Relaxed structures from a DFT study of Cu at the coincidence interface of Mo(110) with Ru(0001)

They can include metastable forms and reference structures, such as a clean host or a free molecule. Learned potentials proposed many of the starting structures, and made any amorphous part.

A periodic cell (CuMo89Ru64), relaxed in r2SCAN with the first 31 atoms held:
154
Lattice="-5.4571 -7.7175 0 11.8238 -2.5725 0 -0.0549 -0.0776 21.9907" pbc="T T T"
Ru -0.762 -8.306 18.39
Ru -5.352 -7.652 18.4
Ru 6.519 -7.525 18.443
Ru 1.784 -7.045 18.424
Ru 4.373 -6.079 18.427
Ru -0.421 -5.485 18.424
Ru 6.842 -4.699 18.4
Ru 9.372 -3.754 18.443
Ru 4.514 -3.25 18.439
Ru -0.374 -2.723 18.427
Ru 2.247 -1.646 18.439
Ru 4.053 -8.742 18.524
Ru -2.884 -6.584 18.488
Ru 9.046 -6.485 18.524
Ru 7.026 -2.016 18.488
Ru 2.083 -4.283 18.559
Mo -3.232 -7.916 20.695
Mo 2.267 -7.928 20.73
Mo 4.991 -7.882 20.741
Mo 7.729 -7.918 20.704
Mo -0.415 -7.815 20.73
Mo 1.317 -5.367 20.724
Mo 6.768 -5.431 20.709
Mo -1.415 -5.324 20.73
Mo 4.039 -5.251 20.724
Mo 9.545 -5.314 20.741
Mo 0.518 -2.761 20.724
Mo 5.887 -2.788 20.695
Mo 11.262 -2.821 20.709
Mo 3.181 -2.73 20.727
Mo 8.598 -2.744 20.704
Mo -2.228 -6.543 0.948
Mo 1.412 -9.118 0.951
Mo 4.136 -9.123 0.96
Mo 6.864 -9.124 0.952
Mo 0.509 -6.537 0.982
Mo 3.228 -6.537 0.967
Mo 5.955 -6.547 0.965
Mo 8.681 -6.549 0.958
Mo -0.4 -3.97 0.965
Mo 2.326 -3.964 0.971
Mo 5.055 -3.968 0.954
Mo 7.77 -3.978 0.953
Mo 10.502 -3.975 0.966
Mo 1.413 -1.391 0.953
Mo 4.147 -1.388 0.954
Mo -3.119 -7.829 3.185
Mo -0.388 -7.827 3.187
Mo 2.338 -7.83 3.187
Mo 5.063 -7.829 3.186
Mo 7.792 -7.832 3.177
Mo -1.302 -5.255 3.185
Mo 1.432 -5.256 3.191
Mo 4.157 -5.253 3.191
Mo 6.881 -5.259 3.18
Mo 9.613 -5.257 3.185
Mo 0.524 -2.683 3.183
Mo 3.252 -2.681 3.184
Mo 5.975 -2.683 3.188
Mo 8.697 -2.684 3.182
Mo 11.429 -2.688 3.177
Mo 1.453 -9.12 5.429
Mo 4.166 -9.112 5.408
Mo 6.903 -9.111 5.399
Mo -2.194 -6.542 5.411
Mo 0.538 -6.542 5.419
Mo 3.266 -6.538 5.424
Mo 5.99 -6.542 5.418
Mo 8.715 -6.545 5.399
Mo -0.368 -3.971 5.412
Mo 2.352 -3.963 5.432
Mo 5.085 -3.97 5.418
Mo 7.807 -3.967 5.414
Mo 10.538 -3.972 5.399
Mo 1.45 -1.4 5.407
Mo 4.178 -1.396 5.423
Mo -3.086 -7.828 7.641
Mo -0.362 -7.82 7.625
Mo 5.096 -7.833 7.642
Mo 7.834 -7.826 7.627
Mo 6.924 -5.26 7.65
Mo 9.638 -5.275 7.599
Mo -1.273 -5.243 7.641
Mo 1.462 -5.249 7.646
Mo 11.475 -2.661 7.587
Mo 2.378 -7.828 7.654
Mo 4.196 -5.258 7.653
Mo 0.529 -2.659 7.66
Mo 3.29 -2.68 7.651
Mo 6.011 -2.685 7.657
Mo 8.774 -2.709 7.665
Cu 10.572 -3.966 9.624
Mo 6.893 -9.188 9.841
Mo 0.523 -6.579 9.837
Mo 1.492 -9.161 9.871
Mo 4.19 -9.098 9.9
Mo 6.066 -6.651 9.853
Mo -2.243 -6.527 9.861
Mo 3.306 -6.476 9.89
Mo 8.811 -6.468 9.873
Mo 2.364 -3.977 9.885
Mo 5.088 -4.003 9.885
Mo 7.849 -3.953 9.873
Mo -0.286 -3.936 9.884
Mo 1.507 -1.43 9.878
Mo 4.263 -1.315 9.863
Ru 8.059 -7.751 12.013
Ru 5.642 -8.853 12.141
Ru 0.79 -8.306 12.148
Ru -3.923 -7.834 12.106
Ru -1.32 -6.817 12.147
Ru 1.119 -5.583 12.065
Ru 3.614 -4.568 12.143
Ru 10.888 -3.855 12.126
Ru 6.144 -3.36 12.114
Ru 1.226 -2.893 12.107
Ru 8.571 -2.326 12.072
Ru 3.701 -1.912 12.149
Ru 3.326 -7.353 12.177
Ru 5.786 -6.004 12.182
Ru 8.336 -5.005 12.162
Ru -1.263 -4.082 12.157
Ru 6.335 -10.284 14.209
Ru -0.761 -8.264 14.235
Ru 6.541 -7.539 14.241
Ru 1.762 -7.062 14.24
Ru -2.966 -6.584 14.235
Ru -0.477 -5.476 14.235
Ru 9.304 -3.717 14.229
Ru -0.308 -2.748 14.22
Ru 2.181 -1.618 14.244
Ru 4.049 -8.731 14.287
Ru 9.022 -6.471 14.28
Ru 4.257 -5.998 14.263
Ru 6.799 -4.803 14.257
Ru 2.023 -4.322 14.263
Ru 4.521 -3.263 14.25
Ru 7.016 -2.059 14.255
Ru 5.643 -8.845 16.331
Ru 0.855 -8.357 16.334
Ru -3.856 -7.878 16.293
Ru 8.127 -7.754 16.316
Ru -1.378 -6.781 16.329
Ru 5.898 -6.093 16.34
Ru 1.127 -5.602 16.297
Ru 8.409 -5.011 16.337
Ru 3.609 -4.555 16.34
Ru -1.19 -4.061 16.338
Ru 10.907 -3.842 16.335
Ru 6.102 -3.339 16.302
Ru 1.285 -2.914 16.327
Ru 8.601 -2.301 16.318
Ru 3.788 -1.838 16.307
Ru 3.353 -7.285 16.354

A periodic cell (CuMo89Ru64), relaxed in r2SCAN with the first 31 atoms held:
154
Lattice="-5.4571 -7.7175 0 11.8238 -2.5725 0 -0.0549 -0.0776 21.9907" pbc="T T T"
Ru -0.762 -8.306 18.39
Ru -5.352 -7.652 18.4
Ru 6.519 -7.525 18.443
Ru 1.784 -7.045 18.424
Ru 4.373 -6.079 18.427
Ru -0.421 -5.485 18.424
Ru 6.842 -4.699 18.4
Ru 9.372 -3.754 18.443
Ru 4.514 -3.25 18.439
Ru -0.374 -2.723 18.427
Ru 2.247 -1.646 18.439
Ru 4.053 -8.742 18.524
Ru -2.884 -6.584 18.488
Ru 9.046 -6.485 18.524
Ru 7.026 -2.016 18.488
Ru 2.083 -4.283 18.559
Mo -3.232 -7.916 20.695
Mo 2.267 -7.928 20.73
Mo 4.991 -7.882 20.741
Mo 7.729 -7.918 20.704
Mo -0.415 -7.815 20.73
Mo 1.317 -5.367 20.724
Mo 6.768 -5.431 20.709
Mo -1.415 -5.324 20.73
Mo 4.039 -5.251 20.724
Mo 9.545 -5.314 20.741
Mo 0.518 -2.761 20.724
Mo 5.887 -2.788 20.695
Mo 11.262 -2.821 20.709
Mo 3.181 -2.73 20.727
Mo 8.598 -2.744 20.704
Mo 1.382 -9.138 0.949
Mo -2.261 -6.562 0.948
Mo 4.105 -9.144 0.959
Mo 6.833 -9.145 0.954
Mo 0.477 -6.555 0.98
Mo 3.199 -6.558 0.965
Mo 5.925 -6.57 0.965
Mo 8.65 -6.569 0.959
Mo -0.433 -3.988 0.965
Mo 2.294 -3.983 0.97
Mo 5.023 -3.988 0.954
Mo 7.74 -3.999 0.954
Mo 10.47 -3.996 0.966
Mo 1.382 -1.411 0.955
Mo 4.117 -1.407 0.953
Mo -3.182 -7.868 3.185
Mo -0.45 -7.866 3.182
Mo 2.28 -7.871 3.184
Mo 5.005 -7.87 3.19
Mo 7.731 -7.872 3.184
Mo -1.366 -5.294 3.184
Mo 1.368 -5.295 3.185
Mo 4.099 -5.294 3.187
Mo 6.824 -5.3 3.179
Mo 9.552 -5.297 3.191
Mo 0.459 -2.72 3.187
Mo 3.19 -2.719 3.185
Mo 5.917 -2.725 3.184
Mo 8.641 -2.726 3.185
Mo 11.368 -2.726 3.179
Mo 1.357 -9.175 5.411
Mo 4.083 -9.175 5.413
Mo 6.818 -9.181 5.427
Mo -2.287 -6.598 5.409
Mo 0.449 -6.594 5.398
Mo 3.175 -6.597 5.418
Mo 5.902 -6.606 5.419
Mo 8.629 -6.6 5.414
Mo -0.461 -4.026 5.418
Mo 2.264 -4.028 5.406
Mo 5.003 -4.032 5.409
Mo 7.712 -4.025 5.427
Mo 10.446 -4.031 5.419
Mo 4.086 -1.453 5.406
Mo 1.348 -1.447 5.41
Mo -0.469 -7.886 7.598
Mo 2.249 -7.909 7.644
Mo 4.97 -7.903 7.632
Mo 7.719 -7.914 7.646
Mo -1.388 -5.338 7.643
Mo 1.34 -5.337 7.629
Mo 4.068 -5.33 7.648
Mo 6.801 -5.342 7.647
Mo 9.532 -5.341 7.63
Mo 0.436 -2.761 7.649
Mo 3.148 -2.784 7.596
Mo 8.61 -2.756 7.647
Mo 11.336 -2.762 7.649
Mo -3.179 -7.936 7.664
Mo 5.854 -2.744 7.666
Cu 4.072 -1.473 9.626
Mo 0.365 -6.719 9.838
Mo 6.792 -9.229 9.853
Mo 4.069 -9.143 9.878
Mo -2.377 -6.66 9.9
Mo 5.887 -6.731 9.862
Mo 3.118 -6.566 9.865
Mo 8.663 -6.603 9.874
Mo -0.415 -4.073 9.863
Mo 4.976 -4.075 9.88
Mo 7.677 -4.068 9.854
Mo 10.334 -4.091 9.866
Mo 2.263 -4.03 9.883
Mo 6.794 -1.562 9.897
Mo 1.314 -1.486 9.88
Ru 1.166 -5.578 12.019
Ru 0.849 -8.26 12.148
Ru -3.841 -7.846 12.105
Ru 8.095 -7.754 12.058
Ru -1.256 -6.768 12.148
Ru 3.662 -4.553 12.121
Ru 6.152 -3.335 12.103
Ru 1.298 -2.884 12.119
Ru 8.628 -2.342 12.061
Ru 3.836 -1.798 12.114
Ru 5.664 -8.836 12.162
Ru 3.444 -7.306 12.172
Ru 5.892 -5.967 12.176
Ru 8.417 -4.996 12.163
Ru -1.225 -4.003 12.169
Ru -0.78 -1.247 12.178
Ru -0.711 -8.233 14.223
Ru 1.825 -7.051 14.231
Ru -0.443 -5.447 14.231
Ru 9.349 -3.701 14.25
Ru 4.536 -3.226 14.214
Ru 2.259 -1.616 14.212
Ru 6.395 -10.242 14.259
Ru 4.075 -8.725 14.287
Ru 6.574 -7.527 14.25
Ru -2.932 -6.568 14.252
Ru 9.053 -6.458 14.286
Ru 4.316 -5.968 14.256
Ru 6.85 -4.776 14.257
Ru 2.053 -4.324 14.256
Ru -0.251 -2.738 14.256
Ru 7.056 -2.055 14.252
Ru 5.654 -8.829 16.344
Ru 0.88 -8.346 16.326
Ru -3.819 -7.885 16.294
Ru 8.148 -7.745 16.327
Ru -1.349 -6.77 16.325
Ru 5.922 -6.075 16.336
Ru 1.15 -5.6 16.291
Ru 8.428 -5.004 16.344
Ru 3.633 -4.538 16.327
Ru 6.111 -3.33 16.292
Ru 1.323 -2.905 16.327
Ru 8.619 -2.29 16.328
Ru 3.817 -1.828 16.307
Ru -0.89 -1.26 16.336
Ru 3.375 -7.273 16.351
Ru -1.17 -4.059 16.351

A periodic cell (CuMo89Ru64), relaxed in r2SCAN with the first 31 atoms held:
154
Lattice="-5.4571 -7.7175 0 11.8238 -2.5725 0 -0.0549 -0.0776 21.9907" pbc="T T T"
Ru -0.762 -8.306 18.39
Ru -5.352 -7.652 18.4
Ru 6.519 -7.525 18.443
Ru 1.784 -7.045 18.424
Ru 4.373 -6.079 18.427
Ru -0.421 -5.485 18.424
Ru 6.842 -4.699 18.4
Ru 9.372 -3.754 18.443
Ru 4.514 -3.25 18.439
Ru -0.374 -2.723 18.427
Ru 2.247 -1.646 18.439
Ru 4.053 -8.742 18.524
Ru -2.884 -6.584 18.488
Ru 9.046 -6.485 18.524
Ru 7.026 -2.016 18.488
Ru 2.083 -4.283 18.559
Mo -3.232 -7.916 20.695
Mo 2.267 -7.928 20.73
Mo 4.991 -7.882 20.741
Mo 7.729 -7.918 20.704
Mo -0.415 -7.815 20.73
Mo 1.317 -5.367 20.724
Mo 6.768 -5.431 20.709
Mo -1.415 -5.324 20.73
Mo 4.039 -5.251 20.724
Mo 9.545 -5.314 20.741
Mo 0.518 -2.761 20.724
Mo 5.887 -2.788 20.695
Mo 11.262 -2.821 20.709
Mo 3.181 -2.73 20.727
Mo 8.598 -2.744 20.704
Mo 1.394 -9.12 0.951
Mo 4.118 -9.126 0.959
Mo 6.846 -9.127 0.955
Mo 5.938 -6.551 0.968
Mo 8.662 -6.55 0.959
Mo -2.249 -6.545 0.951
Mo 0.489 -6.539 0.984
Mo 3.209 -6.538 0.967
Mo -0.419 -3.973 0.966
Mo 2.306 -3.966 0.972
Mo 5.037 -3.972 0.953
Mo 7.752 -3.98 0.955
Mo 10.484 -3.978 0.967
Mo 1.392 -1.392 0.954
Mo 4.128 -1.391 0.954
Mo -3.153 -7.834 3.188
Mo -0.424 -7.827 3.185
Mo 2.305 -7.834 3.184
Mo 5.026 -7.834 3.188
Mo 7.757 -7.837 3.184
Mo -1.34 -5.258 3.184
Mo 1.394 -5.258 3.195
Mo 4.121 -5.256 3.189
Mo 6.847 -5.265 3.183
Mo 9.578 -5.264 3.188
Mo 0.487 -2.686 3.191
Mo 3.216 -2.682 3.181
Mo 5.939 -2.686 3.188
Mo 8.666 -2.691 3.183
Mo 11.392 -2.692 3.182
Mo 1.393 -9.122 5.413
Mo 4.111 -9.114 5.423
Mo 6.848 -9.124 5.41
Mo 8.677 -6.554 5.423
Mo -2.246 -6.547 5.415
Mo 0.483 -6.546 5.41
Mo 3.21 -6.543 5.422
Mo 5.937 -6.55 5.414
Mo -0.423 -3.973 5.42
Mo 2.306 -3.97 5.421
Mo 5.03 -3.974 5.418
Mo 7.755 -3.977 5.41
Mo 10.486 -3.978 5.416
Mo 1.392 -1.402 5.417
Mo 4.117 -1.406 5.41
Mo -3.154 -7.833 7.648
Mo -0.425 -7.839 7.612
Mo 5.028 -7.839 7.627
Mo 7.754 -7.838 7.631
Mo 6.843 -5.269 7.637
Mo 9.574 -5.267 7.625
Mo 1.399 -5.246 7.645
Mo 5.94 -2.685 7.647
Mo 8.664 -2.694 7.632
Mo 11.391 -2.698 7.639
Mo 2.275 -7.806 7.672
Mo -1.302 -5.277 7.673
Mo 4.125 -5.258 7.653
Mo 0.486 -2.685 7.654
Mo 3.223 -2.67 7.656
Mo 6.834 -9.153 9.848
Cu 0.416 -6.638 9.809
Mo 7.733 -3.999 9.845
Mo 1.433 -9.201 9.876
Mo 4.121 -9.075 9.867
Mo 5.951 -6.647 9.864
Mo -2.339 -6.541 9.871
Mo 3.221 -6.485 9.851
Mo 8.71 -6.53 9.867
Mo 2.296 -3.984 9.879
Mo 5.009 -3.98 9.889
Mo 10.391 -4.002 9.865
Mo -0.372 -3.949 9.851
Mo 1.393 -1.424 9.89
Mo 4.225 -1.251 9.86
Ru 8.083 -7.762 12.032
Ru 8.626 -2.358 12.033
Ru 0.828 -8.309 12.117
Ru -3.884 -7.842 12.117
Ru -1.297 -6.805 12.115
Ru 1.159 -5.588 12.059
Ru 3.636 -4.598 12.128
Ru 6.172 -3.376 12.114
Ru 1.266 -2.922 12.126
Ru 5.668 -8.871 12.16
Ru 3.383 -7.334 12.163
Ru 5.863 -5.997 12.191
Ru 8.382 -5.006 12.158
Ru -1.23 -4.071 12.162
Ru 3.754 -1.915 12.15
Ru -0.796 -1.286 12.19
Ru -0.729 -8.259 14.214
Ru 6.563 -7.544 14.246
Ru 1.792 -7.072 14.221
Ru -2.93 -6.587 14.228
Ru -0.451 -5.485 14.221
Ru 2.037 -4.347 14.236
Ru 9.337 -3.718 14.246
Ru 4.54 -3.275 14.246
Ru 7.038 -2.06 14.229
Ru 2.212 -1.629 14.246
Ru 6.38 -10.262 14.265
Ru 4.068 -8.74 14.281
Ru 9.043 -6.468 14.281
Ru 4.298 -5.999 14.259
Ru 6.837 -4.798 14.264
Ru -0.274 -2.765 14.259
Ru 5.647 -8.838 16.342
Ru 0.868 -8.359 16.324
Ru -3.825 -7.882 16.3
Ru 8.142 -7.758 16.318
Ru 3.366 -7.286 16.342
Ru -1.357 -6.786 16.323
Ru 5.915 -6.09 16.343
Ru 1.142 -5.612 16.29
Ru 8.424 -5.014 16.342
Ru 3.619 -4.558 16.329
Ru -1.178 -4.073 16.342
Ru 10.922 -3.843 16.343
Ru 6.115 -3.336 16.298
Ru 1.311 -2.926 16.329
Ru 8.609 -2.301 16.319
Ru 3.81 -1.838 16.302

A periodic cell (CuMo89Ru64), relaxed in r2SCAN with the first 31 atoms held:
154
Lattice="-5.4571 -7.7175 0 11.8238 -2.5725 0 -0.0549 -0.0776 21.9907" pbc="T T T"
Ru -0.762 -8.306 18.39
Ru -5.352 -7.652 18.4
Ru 6.519 -7.525 18.443
Ru 1.784 -7.045 18.424
Ru 4.373 -6.079 18.427
Ru -0.421 -5.485 18.424
Ru 6.842 -4.699 18.4
Ru 9.372 -3.754 18.443
Ru 4.514 -3.25 18.439
Ru -0.374 -2.723 18.427
Ru 2.247 -1.646 18.439
Ru 4.053 -8.742 18.524
Ru -2.884 -6.584 18.488
Ru 9.046 -6.485 18.524
Ru 7.026 -2.016 18.488
Ru 2.083 -4.283 18.559
Mo -3.232 -7.916 20.695
Mo 2.267 -7.928 20.73
Mo 4.991 -7.882 20.741
Mo 7.729 -7.918 20.704
Mo -0.415 -7.815 20.73
Mo 1.317 -5.367 20.724
Mo 6.768 -5.431 20.709
Mo -1.415 -5.324 20.73
Mo 4.039 -5.251 20.724
Mo 9.545 -5.314 20.741
Mo 0.518 -2.761 20.724
Mo 5.887 -2.788 20.695
Mo 11.262 -2.821 20.709
Mo 3.181 -2.73 20.727
Mo 8.598 -2.744 20.704
Mo 1.4 -9.111 0.952
Mo 4.123 -9.116 0.96
Mo 6.851 -9.119 0.955
Mo -2.244 -6.535 0.951
Mo 0.495 -6.529 0.983
Mo 3.214 -6.529 0.967
Mo 5.945 -6.543 0.967
Mo 8.669 -6.541 0.959
Mo -0.411 -3.965 0.966
Mo 2.312 -3.955 0.972
Mo 5.041 -3.962 0.955
Mo 7.755 -3.969 0.953
Mo 10.488 -3.969 0.967
Mo 1.4 -1.384 0.956
Mo 4.134 -1.381 0.954
Mo -3.142 -7.819 3.189
Mo -0.416 -7.812 3.185
Mo 2.313 -7.817 3.187
Mo 5.037 -7.816 3.186
Mo 7.768 -7.822 3.188
Mo -1.329 -5.241 3.186
Mo 1.405 -5.242 3.195
Mo 4.134 -5.241 3.187
Mo 6.858 -5.248 3.181
Mo 9.59 -5.245 3.183
Mo 0.496 -2.667 3.188
Mo 3.225 -2.667 3.188
Mo 5.946 -2.669 3.19
Mo 8.676 -2.675 3.183
Mo 11.406 -2.673 3.184
Mo 1.402 -9.094 5.41
Mo 4.135 -9.094 5.409
Mo 6.863 -9.099 5.408
Mo -2.231 -6.526 5.42
Mo 0.497 -6.521 5.417
Mo 3.232 -6.522 5.429
Mo 5.952 -6.522 5.416
Mo 8.686 -6.523 5.406
Mo 5.045 -3.95 5.418
Mo 7.769 -3.951 5.412
Mo 10.498 -3.958 5.409
Mo -0.407 -3.949 5.421
Mo 2.322 -3.948 5.423
Mo 1.409 -1.377 5.42
Mo 4.13 -1.37 5.437
Mo -0.407 -7.801 7.626
Mo 2.322 -7.8 7.641
Mo 5.071 -7.822 7.64
Mo 7.79 -7.785 7.619
Mo -1.318 -5.222 7.644
Mo 1.411 -5.22 7.646
Mo 6.871 -5.238 7.639
Mo 9.601 -5.226 7.626
Mo 0.505 -2.655 7.648
Mo 8.676 -2.653 7.622
Mo 11.403 -2.671 7.633
Mo -3.173 -7.78 7.682
Mo 4.146 -5.232 7.654
Mo 3.235 -2.652 7.659
Mo 5.96 -2.662 7.654
Cu 6.91 -9.159 9.806
Mo 0.478 -6.551 9.839
Mo 7.783 -3.952 9.838
Mo 10.449 -3.887 9.844
Mo 1.435 -9.14 9.879
Mo 4.145 -9.032 9.854
Mo 5.998 -6.651 9.853
Mo -2.262 -6.511 9.877
Mo 3.257 -6.461 9.87
Mo 8.725 -6.5 9.864
Mo 2.323 -3.956 9.899
Mo 5.04 -3.973 9.893
Mo -0.355 -3.894 9.878
Mo 1.409 -1.418 9.904
Mo 4.188 -1.273 9.856
Ru 8.084 -7.766 12.021
Ru 1.153 -5.592 12.047
Ru 8.637 -2.367 12.028
Ru 5.651 -8.882 12.096
Ru -3.888 -7.846 12.082
Ru -1.304 -6.831 12.145
Ru 3.639 -4.592 12.143
Ru 6.176 -3.367 12.102
Ru 1.269 -2.929 12.148
Ru 3.739 -1.939 12.148
Ru 0.804 -8.319 12.155
Ru 3.364 -7.359 12.165
Ru 5.834 -6.018 12.164
Ru 8.369 -5.008 12.155
Ru -1.245 -4.105 12.161
Ru -0.817 -1.339 12.201
Ru 6.379 -10.265 14.234
Ru -0.74 -8.277 14.236
Ru 6.549 -7.563 14.231
Ru 1.788 -7.073 14.233
Ru -2.948 -6.599 14.241
Ru -0.45 -5.492 14.236
Ru 9.328 -3.731 14.241
Ru 7.045 -2.07 14.242
Ru 2.203 -1.619 14.237
Ru 4.087 -8.752 14.252
Ru 9.028 -6.486 14.259
Ru 4.287 -6.007 14.26
Ru 6.827 -4.807 14.252
Ru 2.048 -4.337 14.274
Ru 4.547 -3.28 14.253
Ru -0.277 -2.79 14.266
Ru 5.649 -8.847 16.336
Ru 0.87 -8.366 16.331
Ru -3.838 -7.884 16.3
Ru 8.135 -7.758 16.312
Ru 3.368 -7.299 16.346
Ru -1.365 -6.788 16.326
Ru 5.912 -6.099 16.331
Ru 1.142 -5.613 16.299
Ru 8.42 -5.023 16.338
Ru 3.624 -4.564 16.341
Ru -1.19 -4.079 16.349
Ru 10.919 -3.846 16.33
Ru 6.12 -3.342 16.302
Ru 1.305 -2.922 16.338
Ru 8.617 -2.301 16.312
Ru 3.802 -1.846 16.305

A periodic cell (CuMo89Ru64), relaxed in r2SCAN with the first 31 atoms held:
154
Lattice="-5.4571 -7.7175 0 11.8238 -2.5725 0 -0.0549 -0.0776 21.9907" pbc="T T T"
Ru -0.762 -8.306 18.39
Ru -5.352 -7.652 18.4
Ru 6.519 -7.525 18.443
Ru 1.784 -7.045 18.424
Ru 4.373 -6.079 18.427
Ru -0.421 -5.485 18.424
Ru 6.842 -4.699 18.4
Ru 9.372 -3.754 18.443
Ru 4.514 -3.25 18.439
Ru -0.374 -2.723 18.427
Ru 2.247 -1.646 18.439
Ru 4.053 -8.742 18.524
Ru -2.884 -6.584 18.488
Ru 9.046 -6.485 18.524
Ru 7.026 -2.016 18.488
Ru 2.083 -4.283 18.559
Mo -3.232 -7.916 20.695
Mo 2.267 -7.928 20.73
Mo 4.991 -7.882 20.741
Mo 7.729 -7.918 20.704
Mo -0.415 -7.815 20.73
Mo 1.317 -5.367 20.724
Mo 6.768 -5.431 20.709
Mo -1.415 -5.324 20.73
Mo 4.039 -5.251 20.724
Mo 9.545 -5.314 20.741
Mo 0.518 -2.761 20.724
Mo 5.887 -2.788 20.695
Mo 11.262 -2.821 20.709
Mo 3.181 -2.73 20.727
Mo 8.598 -2.744 20.704
Mo -2.251 -6.542 0.949
Mo 1.392 -9.116 0.951
Mo 4.115 -9.123 0.96
Mo 6.842 -9.123 0.952
Mo 0.486 -6.535 0.981
Mo 3.207 -6.535 0.967
Mo 5.935 -6.548 0.966
Mo 8.66 -6.548 0.959
Mo -0.421 -3.969 0.966
Mo 2.304 -3.963 0.972
Mo 5.033 -3.967 0.954
Mo 7.749 -3.977 0.953
Mo 10.481 -3.974 0.965
Mo 1.393 -1.39 0.953
Mo 4.128 -1.389 0.952
Mo -3.158 -7.829 3.182
Mo -0.429 -7.824 3.183
Mo 2.298 -7.829 3.186
Mo 5.021 -7.828 3.19
Mo 7.752 -7.833 3.181
Mo -1.342 -5.252 3.187
Mo 1.391 -5.254 3.19
Mo 4.117 -5.252 3.188
Mo 6.841 -5.258 3.178
Mo 9.571 -5.256 3.184
Mo 0.48 -2.68 3.189
Mo 3.21 -2.678 3.185
Mo 5.934 -2.682 3.19
Mo 8.659 -2.685 3.183
Mo 11.389 -2.687 3.179
Mo 1.384 -9.113 5.415
Mo 4.11 -9.111 5.41
Mo 6.841 -9.118 5.411
Mo -2.255 -6.545 5.403
Mo 0.48 -6.539 5.416
Mo 3.195 -6.53 5.432
Mo 5.928 -6.542 5.413
Mo 8.657 -6.539 5.406
Mo -0.43 -3.965 5.407
Mo 2.299 -3.965 5.425
Mo 5.022 -3.968 5.413
Mo 7.751 -3.971 5.42
Mo 10.474 -3.969 5.413
Mo 1.389 -1.39 5.404
Mo 4.116 -1.392 5.424
Mo -3.167 -7.83 7.646
Mo -0.436 -7.817 7.627
Mo 2.295 -7.821 7.647
Mo 5.019 -7.834 7.628
Mo 7.748 -7.836 7.625
Mo -1.353 -5.266 7.617
Mo 6.831 -5.263 7.634
Mo 9.585 -5.28 7.634
Mo 8.653 -2.682 7.638
Mo 11.375 -2.69 7.635
Mo 0.481 -2.647 7.626
Mo 4.113 -5.252 7.655
Mo 1.346 -5.216 7.675
Mo 3.206 -2.674 7.654
Mo 5.922 -2.676 7.652
Cu -0.366 -3.948 9.713
Mo 6.842 -9.148 9.839
Mo 8.678 -6.513 9.838
Mo 7.731 -3.988 9.836
Mo 1.404 -9.167 9.875
Mo 4.123 -9.077 9.869
Mo 0.445 -6.57 9.854
Mo 5.957 -6.645 9.865
Mo -2.292 -6.497 9.868
Mo 3.192 -6.48 9.869
Mo 2.306 -3.99 9.909
Mo 5.002 -3.974 9.889
Mo 10.357 -4.013 9.875
Mo 1.347 -1.458 9.877
Mo 4.162 -1.288 9.856
Ru 8.093 -7.756 12.024
Ru 8.636 -2.363 12.038
Ru 5.673 -8.869 12.149
Ru -3.876 -7.84 12.109
Ru -1.291 -6.826 12.147
Ru 1.177 -5.628 12.061
Ru 8.409 -5.014 12.148
Ru 3.649 -4.592 12.139
Ru -1.214 -4.068 12.116
Ru 6.18 -3.372 12.11
Ru 1.255 -2.91 12.106
Ru 0.813 -8.31 12.155
Ru 3.385 -7.353 12.166
Ru 5.859 -6.003 12.195
Ru 3.764 -1.93 12.156
Ru -0.807 -1.285 12.202
Ru -0.733 -8.273 14.236
Ru 6.57 -7.544 14.244
Ru 1.801 -7.075 14.236
Ru -2.935 -6.594 14.234
Ru -0.45 -5.473 14.208
Ru -2.75 -3.911 14.243
Ru -0.271 -2.78 14.245
Ru 7.052 -2.071 14.246
Ru 2.213 -1.638 14.237
Ru 6.384 -10.262 14.258
Ru 4.074 -8.745 14.284
Ru 4.297 -6.004 14.261
Ru 6.846 -4.803 14.254
Ru 2.05 -4.336 14.266
Ru 9.34 -3.717 14.253
Ru 4.552 -3.278 14.256
Ru 5.652 -8.839 16.341
Ru 0.872 -8.364 16.33
Ru -3.826 -7.886 16.301
Ru 8.15 -7.75 16.309
Ru -1.357 -6.78 16.32
Ru 5.919 -6.092 16.339
Ru 1.139 -5.614 16.291
Ru 8.428 -5.025 16.334
Ru 3.626 -4.561 16.337
Ru -1.175 -4.076 16.348
Ru 6.122 -3.343 16.303
Ru 1.307 -2.921 16.332
Ru 8.616 -2.301 16.325
Ru 3.805 -1.845 16.309
Ru -0.897 -1.274 16.334
Ru 3.37 -7.291 16.351
